Relaxed surfaces of In (Cmcm)

Miller indices refer to the conventional cell with roughly a = 12.0 Å, b = 15.3 Å, c = 5.9 Å. A slab's termination, or an adsorbate's site, needn't be the most stable one. Unless it was free, the lattice is the bulk crystal's, which may come from another functional.

A (111) slab (In60), relaxed in r2SCAN+rVV10 with the first 20 atoms held:
60
Lattice="9.6303 0 0 2.3316 11.0399 0 0 0 28.6097" pbc="T T F"
In 9.62 0.557 12.147
In 7.251 3.218 12.186
In 4.98 5.339 12.611
In 9.403 5.434 12.551
In 4.89 10.383 12.91
In 9.314 10.478 12.851
In 4.711 1.559 13.275
In 2.342 4.22 13.315
In 2.331 8.691 13.975
In 5.66 7.979 14.423
In 8.585 8.05 14.379
In 7.251 4.804 14.707
In 1.553 1.835 14.816
In 8.223 1.824 14.823
In 3.739 6.084 15.616
In 10.409 6.073 15.622
In 4.711 3.104 15.731
In 8.634 10.969 16.015
In 5.709 10.899 16.059
In 2.332 10.257 16.463
In 9.551 0.05 7.405
In 9.476 3.401 7.502
In 8.809 10.511 7.604
In 5.325 2.416 8.051
In 3.44 7.974 8.091
In 2.423 1.865 8.152
In 9.721 7.497 8.151
In 6.592 8.297 8.264
In 2.097 5.217 8.842
In 5.184 5.33 9.089
In 7.811 1.719 9.631
In 8.148 5.176 9.628
In 4.271 10.426 9.86
In 10.756 9.657 10.1
In 7.276 11.02 10.469
In 0.816 3.048 10.739
In 3.884 3.055 10.807
In 5.319 7.85 11.104
In 8.355 7.943 11.135
In 2.255 7.051 11.381
In 9.515 3.705 17.011
In 7.05 6.047 17.427
In 9.264 8.399 17.445
In 5.123 8.376 17.516
In 2.381 2.311 17.768
In 6.889 2.523 17.757
In 2.359 7.31 18.137
In 4.366 4.605 18.351
In 2.455 10.771 19.406
In 8.926 10.943 19.39
In 5.757 10.985 19.427
In 9.341 5.723 19.566
In 9.483 2.698 20.005
In 7.391 8.322 19.974
In 4.194 8.449 20.55
In 3.109 2.779 20.725
In 6.053 5.689 20.68
In 6.21 2.644 20.757
In 10.471 8.445 20.836
In 2.635 5.787 20.92

A (111) slab (In100), relaxed in r2SCAN+rVV10 with the first 20 atoms held:
100
Lattice="9.6303 0 0 2.3316 11.0399 0 0 0 38.5628" pbc="T T F"
In 9.62 3.688 17.123
In 7.251 6.349 17.163
In 9.403 8.565 17.528
In 4.98 8.47 17.588
In 6.982 2.57 17.827
In 2.559 2.475 17.887
In 4.711 4.691 18.252
In 2.342 7.352 18.292
In 9.63 0.783 18.952
In 3.328 0.071 19.399
In 6.253 0.141 19.355
In 7.251 7.936 19.684
In 1.553 4.967 19.792
In 8.223 4.956 19.799
In 3.739 9.216 20.592
In 10.409 9.205 20.599
In 4.711 6.236 20.708
In 3.377 2.99 21.036
In 6.302 3.061 20.992
In 9.631 2.349 21.44
In 0.344 0.166 7.524
In 9.531 3.461 7.544
In 9.182 10.753 7.52
In 5.701 2.726 8.033
In 2.723 2.198 8.084
In 10.033 7.799 8.2
In 3.75 8.284 8.302
In 6.883 8.584 8.325
In 2.254 5.396 8.618
In 5.269 5.555 9.25
In 8.29 5.488 9.467
In 8.079 1.704 9.708
In 4.536 10.882 10.118
In 5.257 0.176 10.287
In 11.121 9.781 10.273
In 0.926 3.302 10.686
In 3.981 3.154 10.875
In 8.501 8.18 11.114
In 5.44 8.148 11.192
In 2.329 6.975 11.293
In 7.039 3.495 11.85
In 9.757 0.919 12.35
In 9.377 5.624 12.509
In 4.893 5.606 12.66
In 9.448 10.631 12.829
In 4.795 1.419 13.201
In 4.903 10.502 13.167
In 2.309 4.216 13.408
In 2.353 8.674 13.83
In 8.693 8.181 14.342
In 5.781 8.018 14.518
In 7.22 4.905 14.596
In 8.101 2.025 14.736
In 1.497 1.876 14.996
In 4.721 3.128 15.631
In 3.717 6.149 15.642
In 10.364 6.077 15.603
In 8.739 11.018 16.037
In 5.814 10.958 16.165
In 2.352 10.273 16.426
In 9.627 6.814 22.074
In 7.187 9.47 22.224
In 2.64 0.505 22.525
In 7.005 0.59 22.453
In 2.558 5.539 22.842
In 6.988 5.633 22.791
In 2.283 10.488 23.218
In 4.769 7.738 23.35
In 9.588 4.042 23.925
In 3.51 3.091 24.272
In 6.465 3.145 24.378
In 11.27 8.027 24.726
In 8.261 8.07 24.702
In 4.92 0.186 24.805
In 1.168 1.546 25.319
In 4.53 9.719 25.52
In 7.91 0.873 25.77
In 3.453 5.852 25.86
In 6.39 6.059 25.944
In 9.617 5.627 26.54
In 9.689 9.347 27.23
In 2.983 3.275 27.363
In 6.678 8.776 27.425
In 6.536 3.441 27.457
In 4.668 0.819 27.744
In 2.841 8.263 27.667
In 9.555 2.82 27.864
In 1.53 0.113 28.186
In 4.083 5.772 29.04
In 7.189 6.173 29.119
In 7.437 0.77 29.191
In 10.203 6.765 29.361
In 1.7 4.067 30.154
In 4.949 8.469 30.182
In 8.225 9.184 30.183
In 4.915 3.003 30.252
In 11.464 9.388 30.481
In 7.959 3.597 30.56
In 3.537 0.317 30.667
In 0.502 1.325 30.905

A (150) slab (In80), relaxed in r2SCAN+rVV10 with the first 36 atoms held:
80
Lattice="5.8799 0 0 0 30.5975 0 0 0 25.8962" pbc="T T F"
In 4.41 4.52 11.02
In 4.41 24.728 11.249
In 1.47 29.044 11.2
In 1.47 3.055 11.273
In 0.019 9.204 11.387
In 2.921 9.204 11.387
In 1.47 18.733 11.423
In 4.41 11.96 11.532
In 1.47 15.347 11.478
In 4.41 15.346 11.477
In 2.959 21.489 11.568
In 5.861 21.489 11.568
In 1.47 5.965 11.707
In 4.41 27.638 11.682
In 4.41 1.649 11.755
In 1.47 26.173 11.935
In 4.41 6.856 12.839
In 4.41 18.496 12.844
In 1.47 0.712 13.052
In 1.47 12.351 13.057
In 4.41 23.631 13.961
In 1.47 17.558 14.141
In 4.41 13.242 14.19
In 1.47 22.167 14.214
In 0.019 28.315 14.328
In 2.921 28.315 14.328
In 1.47 3.861 14.419
In 4.41 3.86 14.418
In 1.47 7.247 14.364
In 4.41 0.474 14.473
In 2.959 10.003 14.509
In 5.861 10.003 14.509
In 4.41 16.152 14.623
In 1.47 25.077 14.647
In 4.41 20.761 14.696
In 1.47 14.687 14.876
In 0.752 23.142 6.996
In 3.579 23.109 7.953
In 0.114 3.879 8.202
In 0.841 9.773 8.291
In 3.05 2.871 8.399
In 3.707 8.892 8.434
In 5.304 25.545 8.397
In 4.364 11.939 8.476
In 5.859 14.802 8.543
In 2.953 14.73 8.599
In 1.577 17.437 8.598
In 2.841 5.939 8.696
In 2.672 20.2 8.689
In 5.627 20.744 8.65
In 2.426 26.854 8.893
In 5.36 28.475 8.88
In 5.841 6.832 9.117
In 0.428 0.941 9.174
In 3.356 30.582 9.381
In 4.625 17.903 9.708
In 1.431 12.294 9.992
In 1.448 23.794 10.089
In 4.379 26.02 15.775
In 4.446 6.819 15.895
In 1.736 1.29 16.204
In 0.204 19.133 16.557
In 3.156 18.167 16.794
In 3.597 12.386 16.973
In 2.316 21.195 16.97
In 5.411 22.929 16.989
In 5.644 29.552 17.21
In 4.608 1.765 17.267
In 0.102 4.489 17.311
In 1.315 10.332 17.317
In 2.722 29.002 17.275
In 3 4.353 17.384
In 1.598 7.268 17.439
In 0.58 13.248 17.444
In 4.301 9.388 17.47
In 0.029 16.261 17.495
In 2.478 24.129 17.492
In 3.013 15.289 17.77
In 0.73 26.576 17.833
In 3.788 26.578 18.876

A (112) slab (In80), relaxed in r2SCAN+rVV10 with the first 34 atoms held:
80
Lattice="9.6303 0 0 4.6632 19.5908 0 0 0 24.8139" pbc="T T F"
In 2.559 0.583 10.405
In 6.982 0.69 10.371
In 7.251 4.515 10.689
In 9.583 14.322 10.725
In 5.709 9.195 10.777
In 8.634 9.274 10.752
In 2.332 8.472 11.005
In 4.663 18.267 11.005
In 10.916 17.544 11.232
In 4.711 2.634 11.321
In 7.043 12.417 11.284
In 7.991 17.465 11.257
In 4.98 6.458 11.638
In 9.403 6.565 11.605
In 6.07 15.329 11.929
In 12.74 15.316 11.933
In 2.342 5.197 12.035
In 11.952 12.629 12.779
In 1.553 2.51 12.881
In 8.223 2.497 12.885
In 4.89 11.261 13.209
In 9.314 11.368 13.176
In 7.251 5.409 13.53
In 9.583 15.192 13.493
In 3.377 0.282 13.582
In 6.302 0.361 13.557
In 2.331 9.354 13.809
In 4.663 19.15 13.809
In 8.585 8.631 14.037
In 4.711 3.504 14.089
In 5.66 8.552 14.062
In 7.043 13.311 14.125
In 7.311 17.136 14.443
In 11.735 17.243 14.409
In 1.725 1.7 7.452
In 12.324 12.095 7.481
In 8.579 0.267 7.675
In 4.535 9.627 7.827
In 9.886 9.783 7.773
In 9.504 13.33 7.771
In 7.588 3.276 7.929
In 7.583 18.349 7.892
In 10.609 18.26 8.088
In 2.304 7.411 8.237
In 4.759 1.744 8.3
In 4.693 17.081 8.274
In 7.146 11.248 8.417
In 10.47 4.513 8.505
In 5.675 6.852 8.539
In 8.632 6.875 8.579
In 11.667 15.465 8.703
In 7.368 15.369 8.842
In 3.763 4.628 9.158
In 4.691 14.055 9.304
In 9.645 2.083 10.219
In 10.52 11.499 10.241
In 3.861 11.423 10.353
In 10.432 6.403 14.461
In 3.773 6.327 14.573
In 4.649 15.743 14.595
In 9.603 3.771 15.51
In 10.53 13.198 15.656
In 6.926 2.457 15.972
In 2.627 2.361 16.111
In 5.661 10.951 16.235
In 8.618 10.974 16.275
In 3.824 13.313 16.308
In 7.147 6.578 16.397
In 9.6 0.745 16.54
In 9.535 16.082 16.514
In 11.99 10.415 16.577
In 8.348 19.157 16.726
In 6.705 14.55 16.885
In 11.374 19.067 16.922
In 4.79 4.496 17.043
In 4.407 8.043 17.041
In 9.759 8.199 16.987
In 5.714 17.559 17.139
In 1.969 5.731 17.333
In 12.568 16.126 17.362

A (241) slab (In80), relaxed in r2SCAN+rVV10 with the first 30 atoms held:
80
Lattice="11.2834 0 0 -0.1011 16.6991 0 0 0 25.4961" pbc="T T F"
In 1.447 9.249 10.657
In 3.56 11.745 10.81
In 2.398 14.657 10.883
In 6.151 13.831 11.049
In 3.957 2.93 11.122
In 7.711 2.104 11.288
In 6.548 5.016 11.361
In 8.661 7.512 11.514
In 10.235 10.465 11.578
In 5.82 9.42 11.788
In 8.875 15.505 11.753
In 1.43 4.201 11.996
In 11.068 13.593 12.193
In 4.011 0.011 12.269
In 9.263 4.21 12.71
In 2.104 7.327 12.786
In 0.56 0.02 12.983
In 4.297 5.415 13.226
In 7.352 11.5 13.191
In 2.938 10.455 13.401
In 4.512 13.408 13.465
In 6.624 15.905 13.618
In 5.563 2.118 13.691
In 9.317 1.291 13.857
In 7.021 7.089 13.93
In 10.775 6.263 14.096
In 9.612 9.175 14.169
In 0.441 11.672 14.322
In 2.015 14.625 14.386
In 0.757 2.965 14.561
In 0.513 1.925 7.398
In 8.863 2.776 7.445
In 10.048 5.441 7.815
In 2.315 7.696 7.822
In 2.898 10.69 7.894
In 7.036 14.278 7.931
In 2.076 16.011 7.881
In 3.94 13.69 8.078
In 3.594 2.02 8.227
In 10.727 8.387 8.166
In 1.801 4.67 8.449
In 6.172 3.448 8.684
In 7.326 6.453 8.749
In 8.275 0.282 8.932
In 5.169 8.527 8.868
In 5.948 11.44 8.906
In 10.71 15.294 9.237
In 8.268 9.579 9.269
In 0.644 12.296 9.331
In 5.171 16.412 9.485
In 8.834 12.646 9.892
In 10.446 3.246 10.083
In 3.797 6.211 10.257
In 1.371 1.235 10.446
In 11.242 6.395 10.606
In 8.999 13.585 14.458
In 4.319 8.188 14.891
In 2.961 0.989 14.961
In 7.52 4.095 15.246
In 1.114 8.483 15.379
In 5.235 11.062 15.419
In 3.515 4.214 15.812
In 10.241 15.808 15.876
In 7.36 9.062 16.356
In 6.784 15.025 16.487
In 8.149 1.106 16.686
In 4.123 13.537 16.677
In 5.39 2.184 16.845
In 0.991 5.529 16.782
In 7.825 12.082 16.838
In 5.872 6.286 16.877
In 9.21 6.298 16.877
In 10.205 3.288 17.004
In 2.479 10.782 17.075
In 10.855 12.16 17.119
In 0.926 1.034 17.378
In 10.24 9.219 17.446
In 1.277 14.531 17.405
In 3.717 16.413 17.582
In 3.054 7.668 17.719

A (151) slab (In80), relaxed in r2SCAN+rVV10 with the first 32 atoms held:
80
Lattice="13.2344 0 0 0.0862 15.1997 0 0 0 24.6814" pbc="T T F"
In 6.303 11.156 10.416
In 7.609 8.087 10.466
In 4.475 13.872 10.461
In 1.98 0.991 10.617
In 5.964 3.309 10.551
In 8.001 13.737 10.953
In 10.631 7.534 11.098
In 3.331 5.08 11.435
In 12.581 2.762 11.5
In 0.922 7.4 11.59
In 12.329 10.116 11.635
In 11.023 13.184 11.585
In 2.046 11.776 11.683
In 10.152 1.148 11.888
In 5.985 6.221 12.092
In 6.626 0.79 12.251
In 9.307 9.846 12.43
In 9.948 4.415 12.589
In 5.781 9.487 12.794
In 3.604 0.52 13.047
In 0.739 14.059 12.998
In 1.776 3.236 13.091
In 4.996 12.651 13.096
In 12.603 5.555 13.247
In 3.352 7.873 13.181
In 5.302 3.102 13.583
In 8.018 12.098 13.728
In 9.969 7.326 14.131
In 0.718 9.644 14.065
In 8.324 2.548 14.216
In 11.544 11.964 14.221
In 9.717 14.68 14.265
In 9.607 4.179 7.273
In 6.51 4.127 7.459
In 8.034 6.911 7.587
In 6.175 9.412 7.803
In 3.253 0.194 7.851
In 11.296 1.67 7.884
In 8.418 11.591 8.205
In 10.069 9.026 8.378
In 3.756 3.169 8.502
In 3.816 11.534 8.493
In 9.836 14.26 8.513
In 0.663 2.995 8.605
In 12.749 7.623 8.712
In 1.313 13.286 8.683
In 1.939 5.833 8.838
In 4.984 6.543 8.823
In 6.192 0.501 8.872
In 11.693 11.691 8.964
In 1.085 10.136 9.166
In 8.64 2.037 9.469
In 11.537 4.896 9.546
In 12.629 15.103 10.093
In 8.391 5.091 10.176
In 3.704 8.925 10.29
In 12.229 1.711 14.392
In 7.542 5.545 14.506
In 3.39 10.733 14.589
In 4.396 5.74 15.136
In 7.293 8.599 15.213
In 1.614 0.5 15.515
In 4.326 14.144 15.718
In 0.76 4.802 15.844
In 9.742 10.134 15.809
In 10.949 4.093 15.859
In 3.184 3.012 15.97
In 1.472 12.55 15.998
In 2.035 7.64 16.077
In 12.177 7.467 16.179
In 6.183 11.575 16.168
In 12.203 14.301 16.188
In 5.864 1.61 16.303
In 7.601 14.245 16.476
In 4.637 8.966 16.798
In 12.68 10.442 16.831
In 9.758 1.224 16.878
In 7.899 3.724 17.094
In 9.423 6.508 17.223
In 6.326 6.457 17.409

A (331) slab (In80), relaxed in r2SCAN+rVV10 with the first 33 atoms held:
80
Lattice="9.6303 0 0 2.3316 19.9617 0 0 0 25.2476" pbc="T T F"
In 4.98 12.479 10.591
In 8.634 19.056 10.735
In 5.66 15.671 10.845
In 8.585 15.71 10.772
In 5.709 19.018 10.808
In 6.982 2.287 10.989
In 2.559 2.235 11.088
In 7.251 10.428 11.28
In 1.553 5.345 11.497
In 8.223 5.339 11.508
In 2.332 18.663 11.478
In 4.711 6.901 11.658
In 2.342 11.86 11.759
In 9.62 8.102 12.573
In 7.251 13.06 12.675
In 3.739 14.623 12.824
In 10.409 14.617 12.835
In 9.63 1.299 12.854
In 4.711 9.533 13.052
In 9.403 17.727 13.244
In 4.98 17.675 13.344
In 6.253 0.944 13.524
In 6.302 4.291 13.487
In 3.328 0.905 13.597
In 3.377 4.252 13.56
In 6.982 7.483 13.741
In 2.559 7.431 13.84
In 7.251 15.624 14.033
In 9.631 3.897 14.23
In 1.553 10.541 14.249
In 8.223 10.535 14.261
In 4.711 12.097 14.41
In 2.342 17.056 14.512
In 6.278 2.96 7.052
In 2.181 9.723 7.205
In 4.343 5.236 7.395
In 5.132 11.222 7.516
In 9.554 7.673 7.611
In 5.059 8.151 7.608
In 1.327 4.775 7.812
In 4.453 14.706 7.846
In 8.078 10.33 8.129
In 7.053 17.096 8.336
In 1.577 0.613 8.414
In 7.899 0.656 8.357
In 7.806 5.16 8.37
In 2.346 12.525 8.537
In 7.199 13.662 8.478
In 10.28 17.578 8.566
In 3.814 17.606 8.718
In 4.539 1.285 8.881
In 2.491 7.122 9.328
In 9.616 2.912 9.796
In 7.156 7.737 9.846
In 3.928 9.656 10.12
In 2.158 15.301 10.094
In 4.809 4.217 10.216
In 10.347 9.595 10.205
In 9.393 12.615 10.25
In 10.003 13.149 15.354
In 9.569 6.513 15.544
In 3.786 19.644 15.558
In 4.737 14.926 15.722
In 9.534 19.286 15.991
In 4.588 8.488 16.091
In 7.189 13.111 16.125
In 9.04 1.66 16.171
In 2.318 2.932 16.203
In 6.557 3.208 16.291
In 9.297 16.274 16.294
In 6.492 17.851 16.275
In 4.581 0.963 16.407
In 3.037 5.877 16.489
In 6.461 6.122 16.46
In 7.959 8.896 16.828
In 1.536 8.855 16.893
In 2.826 11.755 16.892
In 2.118 14.747 17.295
In 5.72 10.918 17.446
In 3.612 17.306 17.496

A (311) slab (In80), relaxed in r2SCAN+rVV10 with the first 34 atoms held:
80
Lattice="11.2834 0 0 -4.1382 14.6257 0 0 0 27.8242" pbc="T T F"
In 8.986 2.896 11.507
In 2.075 1.762 11.66
In 5.054 12.992 11.767
In 4.72 8.16 11.875
In 0.584 4.734 12.049
In 1.602 12.304 11.958
In 6.802 0.593 12.193
In -1.646 7.129 12.425
In 4.571 2.988 12.569
In -0.585 10.043 12.66
In -3.703 14.187 12.743
In 7.247 9.355 12.851
In 3.081 5.959 12.959
In 7.453 4.826 13.111
In 0.05 14.26 13.582
In 4.38 10.876 13.672
In 2.129 8.974 13.811
In -0.038 2.609 14.013
In 8.994 0.707 14.152
In -2.097 11.949 14.242
In 5.921 6.757 14.714
In -0.99 5.623 14.866
In 6.128 2.227 14.973
In 1.656 12.021 15.081
In 2.677 1.539 15.164
In 8.804 8.595 15.255
In 3.737 4.454 15.399
In 6.573 10.99 15.631
In 1.507 6.849 15.775
In 8.654 3.422 15.949
In -3.65 13.904 15.866
In 4.183 13.216 16.057
In 0.017 9.82 16.165
In 4.389 8.687 16.317
In 7.313 6.71 7.417
In -1.18 7.755 8.079
In 1.641 8.871 8.298
In -3.193 13.724 8.485
In 3.084 1.195 8.634
In 4.659 7.929 8.649
In 5.712 11.889 8.666
In 7.455 9.416 8.93
In 1.325 12.069 8.882
In 7.34 4.181 8.989
In 0.876 3.126 9.13
In 2.269 5.813 9.172
In 3.505 14.101 9.189
In -1.217 5.247 9.645
In 5.738 1.847 9.676
In -0.979 10.355 9.658
In 10.279 0.816 9.96
In 3.584 10.455 10.308
In 4.883 5.157 10.508
In 7.33 6.91 10.678
In -0.985 13.501 10.691
In 0.997 7.883 11.138
In 7.852 11.635 11.079
In 1.094 3.7 16.687
In 1.384 14.574 16.745
In 6.044 4.672 17.146
In -1.062 12.707 17.133
In 8.492 6.425 17.316
In 9.791 1.128 17.517
In 3.096 10.766 17.864
In 7.637 9.735 18.149
In 3.07 1.228 18.166
In 3.308 6.336 18.179
In 5.731 12.108 18.635
In -0.177 5.77 18.652
In 1.215 8.457 18.694
In 6.035 7.401 18.835
In 5.92 2.167 18.894
In -3.372 14.14 18.942
In 8.716 3.653 19.175
In -0.993 10.387 19.191
In 3.524 14.319 19.158
In 1.145 12.484 19.339
In 0.451 2.712 19.527
In 3.271 3.827 19.746
In 6.062 4.872 20.407

A (111) slab (In60), relaxed in r2SCAN+rVV10 with the first 28 atoms held:
60
Lattice="9.6303 0 0 2.3316 11.0399 0 0 0 30.4381" pbc="T T F"
In 9.62 0.557 12.147
In 7.251 3.218 12.186
In 4.98 5.339 12.611
In 9.403 5.434 12.551
In 4.89 10.383 12.91
In 9.314 10.478 12.851
In 4.711 1.559 13.275
In 2.342 4.22 13.315
In 2.331 8.691 13.975
In 5.66 7.979 14.423
In 8.585 8.05 14.379
In 7.251 4.804 14.707
In 1.553 1.835 14.816
In 8.223 1.824 14.823
In 3.739 6.084 15.616
In 10.409 6.073 15.622
In 4.711 3.104 15.731
In 8.634 10.969 16.015
In 5.709 10.899 16.059
In 2.332 10.257 16.463
In 9.62 3.688 17.123
In 7.251 6.349 17.163
In 9.403 8.565 17.528
In 4.98 8.47 17.588
In 6.982 2.57 17.827
In 2.559 2.475 17.887
In 4.711 4.691 18.252
In 2.342 7.352 18.292
In 2.421 9.821 7.453
In 10.194 7.503 8.33
In 4.143 7.569 8.394
In 7.158 8.373 8.424
In 6.415 2.241 9.444
In 5.113 5.015 9.499
In 8.148 5.322 9.508
In 1.768 0.04 9.64
In 10.033 10.495 9.673
In 9.682 2.761 10.058
In 1.933 5.356 10.117
In 7.008 10.763 10.536
In 3.35 2.657 10.666
In 2.462 8.314 10.981
In 5.628 7.871 11.203
In 8.726 7.947 11.212
In 6.334 0.037 19.235
In 5.567 11.001 19.226
In 11.832 10.635 19.457
In 8.612 5.251 19.772
In 7.286 8.186 19.902
In 10.029 2.552 20.322
In 2.28 5.147 20.38
In 10.194 7.869 20.798
In 4.26 8.453 20.765
In 3.814 2.586 20.93
In 6.849 2.893 20.939
In 5.547 5.667 20.994
In 7.819 0.339 22.044
In 7.136 10.575 22.015
In 1.768 0.405 22.108
In 2.242 9.127 22.985

A (111) slab (In100), relaxed in r2SCAN+rVV10 with the first 28 atoms held:
100
Lattice="9.6303 0 0 2.3316 11.0399 0 0 0 40.3912" pbc="T T F"
In 9.62 3.688 17.123
In 7.251 6.349 17.163
In 9.403 8.565 17.528
In 4.98 8.47 17.588
In 6.982 2.57 17.827
In 2.559 2.475 17.887
In 4.711 4.691 18.252
In 2.342 7.352 18.292
In 9.63 0.783 18.952
In 3.328 0.071 19.399
In 6.253 0.141 19.355
In 7.251 7.936 19.684
In 1.553 4.967 19.792
In 8.223 4.956 19.799
In 3.739 9.216 20.592
In 10.409 9.205 20.599
In 4.711 6.236 20.708
In 3.377 2.99 21.036
In 6.302 3.061 20.992
In 9.631 2.349 21.44
In 9.62 6.82 22.1
In 7.251 9.481 22.139
In 7.072 0.657 22.504
In 2.648 0.562 22.564
In 6.982 5.701 22.804
In 2.559 5.606 22.864
In 4.711 7.822 23.229
In 2.342 10.483 23.268
In 11.682 10.371 7.573
In 10.164 7.675 8.533
In 3.868 7.98 8.517
In 7.009 8.04 8.484
In 9.228 1.981 9.386
In 6.04 2.618 9.699
In 4.059 5.221 9.721
In 10.456 4.821 9.81
In 7.226 10.852 9.781
In 4.154 10.772 9.925
In 7.269 5.401 10.09
In 10.252 10.238 10.326
In 2.818 2.509 10.615
In 2.073 7.41 11.322
In 8.293 8.103 11.401
In 5.207 8.212 11.358
In 8.057 2.867 12.142
In 0.133 0.295 12.526
In 5.041 2.269 12.738
In 5.234 5.467 12.677
In 9.272 5.604 12.687
In 5.498 10.874 12.913
In 8.947 10.737 13.034
In 2.399 4.519 13.053
In 2.253 8.571 14.036
In 5.554 8.158 14.434
In 8.494 8.117 14.519
In 1.649 2.135 14.67
In 7.237 4.587 14.751
In 8.324 1.674 15.007
In 3.789 6.023 15.587
In 10.43 6.065 15.605
In 4.685 2.92 15.653
In 5.516 10.968 16.062
In 8.463 11.003 16.129
In 2.347 10.231 16.49
In 9.615 3.94 23.901
In 3.499 3.168 24.262
In 6.446 3.204 24.329
In 4.945 0.212 24.738
In 8.173 8.149 24.804
In 11.162 8.107 24.786
In 1.306 1.457 25.385
In 4.725 9.584 25.64
In 7.981 0.997 25.721
In 3.468 6.055 25.872
In 6.408 6.014 25.958
In 9.709 5.601 26.355
In 9.563 9.652 27.338
In 3.015 3.435 27.357
In 6.463 3.298 27.478
In 4.589 0.863 27.653
In 2.69 8.568 27.705
In 6.728 8.704 27.714
In 9.497 2.837 27.865
In 1.573 0.265 28.249
In 6.755 5.96 29.033
In 3.669 6.068 28.99
In 9.889 6.762 29.069
In 6.813 0.623 29.776
In 1.709 3.934 30.065
In 4.693 8.771 30.302
In 7.808 3.399 30.466
In 4.736 3.32 30.61
In 11.137 9.351 30.581
In 3.591 0.513 30.692
In 7.903 8.951 30.671
In 0.403 1.151 31.005
In 4.953 6.132 31.907
In 8.094 6.191 31.874
In 1.798 6.496 31.858
In 9.91 3.801 32.818

A (201) slab (In60), relaxed in r2SCAN+rVV10 with the first 24 atoms held:
60
Lattice="11.2834 0 0 1.0741 11.2322 0 0 0 26.8781" pbc="T T F"
In 4.209 1.648 11.345
In 7.66 0.934 11.358
In 2.021 4.014 11.372
In 9.853 4.728 11.359
In 4.735 5.368 12.17
In 1.617 8.881 12.224
In 8.528 7.751 12.402
In 6.344 10.153 12.402
In 10.186 0.067 12.634
In 6.987 3.506 12.58
In 0.509 2.64 13.432
In 11.41 6.144 13.445
In 4.113 7.966 13.446
In 2.657 0.237 13.459
In 4.262 2.81 14.257
In 8.536 10.604 14.312
In 9.179 3.956 14.489
In 6.995 6.359 14.489
In 2.623 5.229 14.667
In 10.788 8.741 14.722
In 10.24 1.229 15.547
In 6.789 1.943 15.533
In 5.67 9.381 15.533
In 2.219 10.095 15.519
In 6.617 6.819 7.534
In 0.186 0.3 7.677
In 8.332 4.235 7.798
In 5.305 9.564 7.78
In 8.624 1.243 8.368
In 11.558 4.38 8.375
In 9.618 6.97 8.538
In 2.485 8.75 8.482
In 2.55 2.216 8.62
In 5.698 0.76 8.751
In 5.458 3.779 8.919
In 3.266 5.787 8.987
In 7.84 9.202 9.767
In 10.867 9.697 9.767
In 10.787 2.08 10.379
In 7.236 5.792 10.436
In 0.723 6.777 10.386
In 4.985 8.044 10.519
In 2.84 11.07 10.511
In 1.576 2.861 16.284
In 3.668 0.795 16.562
In 5.416 4.869 16.577
In 11.608 6.123 16.71
In 3.305 7.353 16.663
In 8.585 8.71 16.827
In 8.651 5.698 17.016
In 8.579 0.179 17.923
In 11.72 8.92 17.902
In 7.821 3.09 18.202
In 6.073 7.529 18.195
In 0.451 0.744 18.306
In 2.701 4.795 18.452
In 3.647 9.755 18.53
In 10.879 3.725 18.642
In 6.71 10.76 18.642
In 4.896 2.639 18.671

A (041) slab (In80), relaxed in r2SCAN+rVV10 with the first 34 atoms held:
80
Lattice="11.8565 0 0 -5.9283 13.9962 0 0 0 26.6341" pbc="T T F"
In 5.928 5.35 10.926
In 3.217 1.739 11.1
In 8.64 1.739 11.1
In 5.928 12.051 11.386
In 0 3.225 11.472
In 2.635 4.923 11.587
In 9.222 4.923 11.587
In -2.635 8.248 11.858
In 2.635 8.248 11.858
In 0 9.946 11.973
In 5.928 1.12 12.06
In -3.217 11.432 12.345
In 3.217 11.432 12.345
In 5.928 7.821 12.52
In 1.482 0.461 13.08
In 10.375 0.461 13.08
In 0 5.728 13.087
In 0 12.384 13.547
In 4.447 3.654 13.554
In 7.41 3.654 13.554
In 5.928 10.291 14.114
In 3.217 6.679 14.289
In 8.64 6.679 14.289
In 0 2.996 14.574
In 0 8.166 14.661
In -2.635 9.864 14.776
In 2.635 9.864 14.776
In -2.635 13.188 15.047
In 2.635 13.188 15.047
In 5.928 0.89 15.162
In 5.928 6.06 15.248
In 2.712 2.377 15.534
In 9.145 2.377 15.534
In 5.928 12.761 15.708
In 0 2.036 7.234
In -1.576 8.782 7.377
In 1.576 8.782 7.377
In -2.638 11.684 7.662
In 2.638 11.684 7.662
In 0 13.917 7.772
In 5.928 12.22 8.096
In 2.654 0.636 8.156
In 9.202 0.636 8.156
In 3.047 3.681 8.602
In 8.809 3.681 8.602
In 0 4.7 8.808
In 3.058 6.713 9.043
In 8.799 6.713 9.043
In 0 10.766 9.12
In 5.928 7.688 9.167
In 5.928 2.748 9.26
In -4.136 9.978 9.717
In 4.136 9.978 9.717
In 0 0.677 10.045
In 0 7.451 10.104
In -1.63 12.959 10.468
In 1.63 12.959 10.468
In -1.63 5.153 16.166
In 1.63 5.153 16.166
In 0 10.66 16.53
In 5.928 3.439 16.589
In 4.136 8.133 16.917
In 7.72 8.133 16.917
In 0 1.368 17.374
In 0 7.346 17.514
In 5.928 10.423 17.467
In -3.058 11.399 17.591
In 3.058 11.399 17.591
In 0 13.411 17.826
In 2.881 0.435 18.032
In 8.976 0.435 18.032
In 3.274 3.479 18.478
In 8.583 3.479 18.478
In 5.928 5.891 18.538
In 0 4.194 18.862
In -2.638 6.427 18.972
In 2.638 6.427 18.972
In -1.576 9.329 19.257
In 1.576 9.329 19.257
In 5.928 2.079 19.4
